Relaxed crystal structures

Ca3Cu2O4Br2 (I4/mmm), relaxed in rev-vdW-DF2:
{"group": "I4/mmm", "cell": {"a": 3.856, "c": 23.528}, "sites": [["Ca", "2a", 0, 0, 0], ["Ca", "4e", 0, 0, 0.1328], ["Cu", "4e", 0, 0, 0.4354], ["O", "8g", 0, 0.5, 0.0676], ["Br", "4e", 0, 0, 0.3075]]}

CaCuO2 (P4/mmm), relaxed in rev-vdW-DF2:
{"group": "P4/mmm", "cell": {"a": 3.853, "c": 3.159}, "sites": [["Cu", "1a", 0, 0, 0], ["O", "2f", 0, 0.5, 0], ["Ca", "1d", 0.5, 0.5, 0.5]]}

CaCu2 (Imma), relaxed in rev-vdW-DF2:
{"group": "Imma", "cell": {"a": 4.317, "b": 6.952, "c": 7.304}, "sites": [["Ca", "4e", 0, 0.25, 0.5494], ["Cu", "8h", 0, 0.0612, 0.1625]]}

CaCuI (P-3m1), relaxed in rev-vdW-DF2:
{"group": "P-3m1", "cell": {"a": 4.321, "c": 10.731}, "sites": [["Ca", "2c", 0, 0, 0.1707], ["Cu", "2d", "1/3", "2/3", 0], ["I", "2d", "1/3", "2/3", 0.3423]]}

SrCaCu2O4 (Amm2), relaxed in rev-vdW-DF2:
{"group": "Amm2", "cell": {"a": 3.916, "b": 3.449, "c": 15.965}, "sites": [["Sr", "2a", 0, 0, 0.331], ["Ca", "2b", 0.5, 0, 0.6697], ["Cu", "2a", 0, 0, 0.064], ["Cu", "2b", 0.5, 0, 0.9401], ["O", "2a", 0, 0, 0.1811], ["O", "2b", 0.5, 0, 0.8182], ["O", "2a", 0, 0, 0.9457], ["O", "2b", 0.5, 0, 0.0611]]}

CaCu2O3 (Pmmn), relaxed in rev-vdW-DF2:
{"group": "Pmmn", "origin": 2, "cell": {"a": 9.96, "b": 4.139, "c": 3.587}, "sites": [["Ca", "2b", 0.25, 0.75, 0.3809], ["Cu", "4f", 0.0857, 0.25, 0.8674], ["O", "2a", 0.25, 0.25, 0.618], ["O", "4f", 0.0846, 0.75, 0.9007]]}

CaCuO2 (Cmcm), relaxed in rev-vdW-DF2:
{"group": "Cmcm", "cell": {"a": 3.306, "b": 15.722, "c": 3.865}, "sites": [["Ca", "4c", 0, 0.3286, 0.25], ["Cu", "4c", 0, 0.0625, 0.25], ["O", "4c", 0, 0.1836, 0.25], ["O", "4c", 0, 0.9402, 0.25]]}

NaCaCu2O4 (Amm2), relaxed in rev-vdW-DF2:
{"group": "Amm2", "cell": {"a": 3.727, "b": 3.333, "c": 16.001}, "sites": [["Na", "2a", 0, 0, 0.329], ["Ca", "2b", 0.5, 0, 0.6841], ["Cu", "2a", 0, 0, 0.0648], ["Cu", "2b", 0.5, 0, 0.9333], ["O", "2a", 0, 0, 0.1802], ["O", "2b", 0.5, 0, 0.8202], ["O", "2a", 0, 0, 0.948], ["O", "2b", 0.5, 0, 0.054]]}

Ca2Cu3O5 (Cmmm), relaxed in rev-vdW-DF2:
{"group": "Cmmm", "cell": {"a": 3.873, "b": 19.181, "c": 3.186}, "sites": [["Ca", "4j", 0, 0.4002, 0.5], ["Cu", "2a", 0, 0, 0], ["Cu", "4i", 0, 0.1999, 0], ["O", "2b", 0.5, 0, 0], ["O", "4i", 0, 0.1014, 0], ["O", "4i", 0, 0.3006, 0]]}

CaCuO2 (Amm2), relaxed in rev-vdW-DF2:
{"group": "Amm2", "cell": {"a": 3.857, "b": 3.238, "c": 23.503}, "sites": [["Ca", "2a", 0, 0, 0.3851], ["Ca", "2b", 0.5, 0, 0.6221], ["Ca", "2b", 0.5, 0, 0.7803], ["Cu", "2a", 0, 0, 0.0426], ["Cu", "2a", 0, 0, 0.2053], ["Cu", "2b", 0.5, 0, 0.959], ["O", "2a", 0, 0, 0.9606], ["O", "2a", 0, 0, 0.1235], ["O", "2a", 0, 0, 0.2875], ["O", "2b", 0.5, 0, 0.0413], ["O", "2b", 0.5, 0, 0.2038], ["O", "2b", 0.5, 0, 0.8776]]}

Ca2CuO3 (Immm), relaxed in rev-vdW-DF2:
{"group": "Immm", "cell": {"a": 3.243, "b": 3.802, "c": 12.11}, "sites": [["Ca", "4i", 0, 0, 0.3508], ["Cu", "2a", 0, 0, 0], ["O", "4i", 0, 0, 0.1609], ["O", "2d", 0, 0.5, 0]]}

Ca3Cu2O5 (Immm), relaxed in rev-vdW-DF2:
{"group": "Immm", "cell": {"a": 3.209, "b": 3.837, "c": 19.749}, "sites": [["Ca", "2c", 0.5, 0.5, 0], ["Ca", "4i", 0, 0, 0.3122], ["Cu", "4i", 0, 0, 0.0978], ["O", "2a", 0, 0, 0], ["O", "4i", 0, 0, 0.1957], ["O", "4j", 0, 0.5, 0.0968]]}
